Relaxed structures: Fm-3m LaSe(100) on Fm-3m ZrN(100)

5 cells of LaSe(100) on 9 of ZrN(100), with [031] along [011]; the film is strained by +1.0% and +1.0% in the plane and −0.1% along its normal. The learned potential PET-MAD placed the film on the substrate, for up to three pairs of terminations. DFT then relaxed up to 6 Å on each side of the interface, with the rest of the substrate held and the rest of the film rigid, and the same atoms of each slab alone.

The interface (20 La, 54 N, 20 Se and 54 Zr atoms), relaxed in r2SCAN+rVV10:
148
Lattice="9.716 0 0 0 9.716 0 0 0 38.4" pbc="T T F"
N 0.004 0.001 7.354
N 3.243 0.001 7.354
N 6.482 0.001 7.354
N 0.004 3.24 7.354
N 3.243 3.24 7.354
N 6.482 3.24 7.354
N 0.004 6.478 7.354
N 3.243 6.478 7.354
N 6.482 6.478 7.354
Zr 1.621 1.62 7.557
Zr 4.859 1.62 7.557
Zr 8.098 1.62 7.557
Zr 1.621 4.858 7.557
Zr 4.859 4.858 7.557
Zr 8.098 4.858 7.557
Zr 1.621 8.097 7.557
Zr 4.859 8.097 7.557
Zr 8.098 8.097 7.557
N 1.621 1.619 9.709
N 4.86 1.619 9.709
N 8.099 1.619 9.709
Zr 0 3.237 9.741
Zr 3.238 3.237 9.741
Zr 6.477 3.237 9.741
N 1.621 4.857 9.709
N 4.86 4.857 9.709
N 8.099 4.857 9.709
Zr 0 6.476 9.741
Zr 3.238 6.476 9.741
Zr 6.477 6.476 9.741
N 1.621 8.096 9.709
N 4.86 8.096 9.709
N 8.099 8.096 9.709
Zr 0 9.715 9.741
Zr 3.238 9.715 9.741
Zr 6.477 9.715 9.741
N 0 0 12.018
N 3.239 0 12.018
N 6.477 0 12.018
Zr 1.619 1.619 12.018
Zr 4.858 1.619 12.018
Zr 8.097 1.619 12.018
N 0 3.239 12.018
N 3.239 3.239 12.018
N 6.477 3.239 12.018
Zr 1.619 4.858 12.018
Zr 4.858 4.858 12.018
Zr 8.097 4.858 12.018
N 0 6.477 12.018
N 3.239 6.477 12.018
N 6.477 6.477 12.018
Zr 1.619 8.097 12.018
Zr 4.858 8.097 12.018
Zr 8.097 8.097 12.018
Zr 0 0 14.308
Zr 3.239 0 14.308
Zr 6.477 0 14.308
N 1.619 1.619 14.308
N 4.858 1.619 14.308
N 8.097 1.619 14.308
Zr 0 3.239 14.308
Zr 3.239 3.239 14.308
Zr 6.477 3.239 14.308
N 1.619 4.858 14.308
N 4.858 4.858 14.308
N 8.097 4.858 14.308
Zr 0 6.477 14.308
Zr 3.239 6.477 14.308
Zr 6.477 6.477 14.308
N 1.619 8.097 14.308
N 4.858 8.097 14.308
N 8.097 8.097 14.308
Zr 8.097 1.619 16.537
N 6.481 0.007 16.625
N 9.709 0.004 16.625
Zr 1.637 1.602 16.593
Zr 4.841 1.638 16.593
N 6.485 3.235 16.625
N 9.712 3.232 16.625
Zr 1.601 4.845 16.556
Zr 4.87 4.84 16.557
Zr 8.115 4.875 16.592
N 3.239 6.477 16.604
Zr 1.608 8.115 16.556
Zr 4.876 8.108 16.556
Zr 8.079 8.08 16.594
N 3.239 3.245 16.656
N 0.006 6.478 16.655
N 6.472 6.477 16.656
N 3.24 9.71 16.655
N 8.097 1.62 18.729
Zr 3.238 6.477 18.701
Zr 6.452 0.048 18.802
Zr 0.025 3.189 18.8
Zr 6.527 3.264 18.8
N 1.616 4.878 18.804
N 4.838 4.856 18.806
N 1.641 8.1 18.802
N 4.86 8.075 18.805
Zr 9.669 9.692 18.802
Zr 3.209 3.256 18.915
Zr 6.462 6.447 18.915
Zr 0.018 6.51 18.911
Zr 3.272 9.699 18.911
N 1.598 1.574 18.961
N 4.883 1.666 18.958
N 8.144 4.835 18.957
N 8.052 8.12 18.962
La 1.339 0.867 21.785
Se 8.115 1.625 21.823
La 5.173 2.385 21.791
Se 2.329 3.663 21.784
La 8.877 4.565 21.79
Se 6.082 5.551 21.783
Se 0.438 7.414 21.783
La 7.358 8.399 21.786
Se 4.191 9.307 21.783
La 3.264 6.487 22.047
Se 1.312 0.642 24.847
La 8.119 1.627 24.817
Se 5.211 2.612 24.848
La 2.288 3.552 24.845
Se 9.104 4.535 24.848
La 6.194 5.511 24.845
La 0.328 7.458 24.845
Se 7.135 8.434 24.847
La 4.234 9.418 24.844
Se 3.26 6.484 24.934
La 1.319 0.655 27.912
Se 8.118 1.628 27.871
La 5.206 2.598 27.912
Se 2.289 3.571 27.871
La 9.092 4.541 27.912
Se 6.175 5.514 27.871
La 3.263 6.484 27.912
Se 0.345 7.457 27.871
La 7.149 8.427 27.912
Se 4.232 9.4 27.871
La 8.119 1.628 30.762
La 2.29 3.571 30.762
La 6.176 5.514 30.762
La 0.347 7.457 30.762
La 4.233 9.4 30.762
Se 1.32 0.657 31.048
Se 5.206 2.601 31.048
Se 9.092 4.544 31.048
Se 3.263 6.487 31.048
Se 7.149 8.43 31.048

The strained slab of Fm-3m LaSe(100) alone (20 La and 20 Se atoms), relaxed in r2SCAN+rVV10:
40
Lattice="9.716 0 0 0 9.716 0 0 0 22.4" pbc="T T F"
Se 8.132 1.633 6.488
Se 2.302 3.577 6.488
Se 6.189 5.52 6.488
Se 0.359 7.463 6.488
Se 4.245 9.406 6.488
La 1.331 0.662 6.79
La 5.217 2.605 6.79
La 9.104 4.548 6.79
La 3.274 6.492 6.79
La 7.16 8.435 6.79
La 8.132 1.632 9.621
La 2.302 3.575 9.621
La 6.188 5.519 9.621
La 0.359 7.462 9.621
La 4.245 9.405 9.621
Se 1.331 0.66 9.716
Se 5.217 2.603 9.716
Se 9.104 4.547 9.716
Se 3.274 6.49 9.716
Se 7.16 8.433 9.716
La 1.331 0.658 12.725
Se 8.13 1.631 12.684
La 5.218 2.601 12.725
Se 2.3 3.574 12.684
La 9.104 4.545 12.725
Se 6.187 5.518 12.684
La 3.274 6.488 12.725
Se 0.357 7.461 12.684
La 7.161 8.431 12.725
Se 4.244 9.404 12.684
La 8.131 1.631 15.575
La 2.301 3.574 15.575
La 6.188 5.518 15.575
La 0.358 7.461 15.575
La 4.245 9.404 15.575
Se 1.331 0.661 15.861
Se 5.218 2.604 15.861
Se 9.104 4.547 15.861
Se 3.274 6.491 15.861
Se 7.161 8.434 15.861
